Relaxed structures: amorphous Nb60La35Ti5 oxide

A learned potential made each cell by melting and quenching, and DFT then relaxed it at 0 K.

A cell of the glass, with its volume free (La11Nb19O66Ti), relaxed in r2SCAN+rVV10:
97
Lattice="11.2664 0 0 0 11.2664 0 0 0 11.2664" pbc="T T T"
Nb 11.145 3.081 0.025
O 1.323 1.698 0.077
Nb 7.38 3.865 0.133
Nb 0.057 8.717 0.083
O 1.17 10.31 0.248
O 9.999 1.137 0.33
O 6.512 2.166 0.343
O 9.772 7.362 0.251
La 5.192 10.197 0.453
La 2.427 6.231 0.555
O 7.59 10.507 0.736
Nb 8.855 6.21 1.429
O 3.443 8.546 1.372
O 10.088 9.958 1.365
O 0.736 7.645 1.612
O 11.05 2.898 1.892
O 7.89 4.34 1.942
La 0.348 0.424 2.01
O 5.905 8.854 2.383
O 4.784 0.29 2.468
O 10.366 5.598 2.481
O 4.201 6.247 2.451
O 7.991 7.291 2.531
O 4.211 3.253 2.583
O 1.851 5.137 2.814
Nb 4.337 8.131 2.92
La 8.234 9.647 3.096
O 2.107 1.625 3.376
Nb 0.211 6.976 3.379
Nb 4.111 1.507 3.565
Nb 3.629 4.72 3.557
O 8.163 1.056 3.707
O 10.304 8.242 3.703
O 1.304 10.303 4.042
La 7.25 3.458 4.07
La 0.33 3.649 4.08
O 1.961 7.516 4.114
O 11.003 1.274 4.34
O 3.864 9.459 4.293
O 5.427 2.164 4.739
O 5.32 4.901 4.683
O 5.169 7.356 4.833
O 2.744 4.018 5.024
O 10.874 5.803 5.048
O 6.682 9.784 4.954
Nb 1.5 0.666 5.133
Nb 9.186 1 5.24
O 3.414 0.747 5.32
O 9.176 3.072 5.34
O 9.467 10.416 5.263
Nb 1.794 8.936 5.446
Nb 5.187 9.2 5.728
O 7.664 5.534 5.777
O 1.322 2.229 6.331
Nb 5.809 6.077 6.25
O 0.408 8.215 6.334
Nb 9.483 5.977 6.377
O 3.213 8.631 6.616
O 1.286 10.7 6.555
O 7.762 1 6.685
La 3.804 2.699 6.873
O 10.311 1.044 7.107
O 5.737 7.832 7.107
O 4.539 5.09 7.205
O 9.224 7.511 7.317
O 5.203 10.377 7.291
La 10.294 9.803 7.491
O 9.84 4.846 7.694
Ti 0.618 1.473 8.009
O 5.679 1.731 8.028
O 7.855 9.701 8.03
Nb 6.789 11.205 7.984
La 8.871 2.768 8.277
O 6.58 5.88 8.372
O 2.486 1.406 8.581
La 3.88 8.347 8.84
O 0.555 11.193 9.1
O 11.137 2.633 9.161
O 4.188 3.379 9.217
O 8.436 0.624 9.391
Nb 5.188 5.008 9.387
O 6.843 3.499 9.459
La 7.786 7.678 9.464
O 5.995 0.096 9.785
O 3.791 6.196 9.788
Nb 5.381 1.937 9.991
O 9.906 9.455 10.016
O 3.33 10.169 10.042
O 5.812 8.482 10.126
Nb 2.158 0.348 10.178
O 1.268 7.863 10.267
O 9.218 3.541 10.821
O 3.922 1.235 10.927
Nb 9.05 10.985 10.978
O 7.77 5.82 11.09
O 0.794 4.631 11.165
O 5.505 4.696 11.224

A cell of the glass, with its volume free (La12Nb20O70Ti), relaxed in r2SCAN+rVV10:
103
Lattice="11.4015 0 0 0 11.4015 0 0 0 11.4015" pbc="T T T"
O 9.106 10.919 0.02
Ti 5.184 6.195 0.374
O 10.876 8.497 0.521
O 6.932 0.837 0.613
La 5.709 2.799 0.78
Nb 8.764 1.307 0.857
La 8.322 8.889 0.936
O 4.228 9.929 0.915
O 0.913 10.587 0.859
O 3.511 5.567 1.037
O 2.087 8.033 1.22
O 1.018 2.495 1.405
O 8.02 3.01 1.407
O 1.034 4.997 1.372
O 6.183 5.13 1.469
O 5.592 7.564 1.683
La 2.478 0.7 1.917
Nb 0.443 9.157 1.988
Nb 2.08 6.358 2.115
O 8.41 6.913 2.257
O 4.843 1.154 2.451
O 9.612 1.162 2.453
Nb 3.936 8.879 2.452
O 7.322 10.456 2.708
Nb 1.001 3.565 2.935
O 10.01 8.86 2.877
O 0.472 7.279 3.006
O 2.326 9.683 3.03
O 10.573 5.019 3.148
Nb 6.686 6.385 3.173
O 3.498 7.19 3.329
O 0.291 10.831 3.427
Nb 5.958 0.085 3.467
Nb 9.996 6.751 3.501
O 2.462 2.646 3.601
La 8.805 3.316 3.623
O 4.913 9.772 3.743
O 2.095 5.194 3.781
O 7.183 1.477 4.024
O 11.183 2.589 3.98
La 9.357 10.827 4.009
O 5.295 5.241 4.091
O 8.11 5.56 4.243
O 6.488 7.737 4.324
O 2.942 0.169 4.642
Nb 3.72 5.773 4.946
Nb 1.364 10.726 4.978
O 10.099 7.158 5.313
O 5.729 0.126 5.438
O 9.289 1.376 5.465
O 10.067 4.084 5.721
O 1.623 8.964 5.654
O 8.084 9.996 5.772
O 0.794 0.917 5.932
O 7.487 3.365 5.9
Nb 10.824 2.421 5.965
O 10.782 10.064 6.011
Nb 7.062 1.58 6.1
La 3.087 2.084 6.125
O 4.191 7.182 6.072
La 5.884 9.107 6.213
O 3.543 4.543 6.28
O 1.078 6.36 6.535
La 8.38 5.444 6.724
Nb 0.222 8.122 6.709
O 1.058 3.385 6.773
O 5.489 2.128 7.149
Nb 9.24 10.211 7.292
O 7.874 0.68 7.502
O 7.037 7.25 7.522
O 2.922 0.285 7.665
O 10.097 2.341 7.774
Nb 0.689 4.971 7.82
O 9.912 8.518 7.757
O 5.927 4.781 7.944
O 10.395 5.518 8.135
O 1.036 8.439 8.279
O 7.599 9.681 8.311
La 4.166 6.441 8.394
O 4.942 8.719 8.551
O 10.132 11.248 8.721
O 3.412 2.601 8.761
Nb 5.283 3.303 8.783
O 2.06 5.482 9.025
Nb 7.154 7.969 9.302
Nb 3.071 0.674 9.431
Nb 10.877 1.82 9.353
O 0.425 3.44 9.439
La 7.19 0.131 9.729
O 4.831 11.345 9.706
O 1.047 0.796 9.779
O 6.524 2.481 9.859
O 2.651 10.135 10.033
La 0.156 9.76 10.101
O 6.184 6.557 10.197
O 8.702 7.842 10.195
Nb 4.359 9.344 10.34
O 4.634 4.39 10.376
O 9.602 2.069 10.67
O 3.94 7.576 10.703
O 6.418 9.307 10.683
La 2.254 3.872 10.904
O 3.35 1.737 11.293
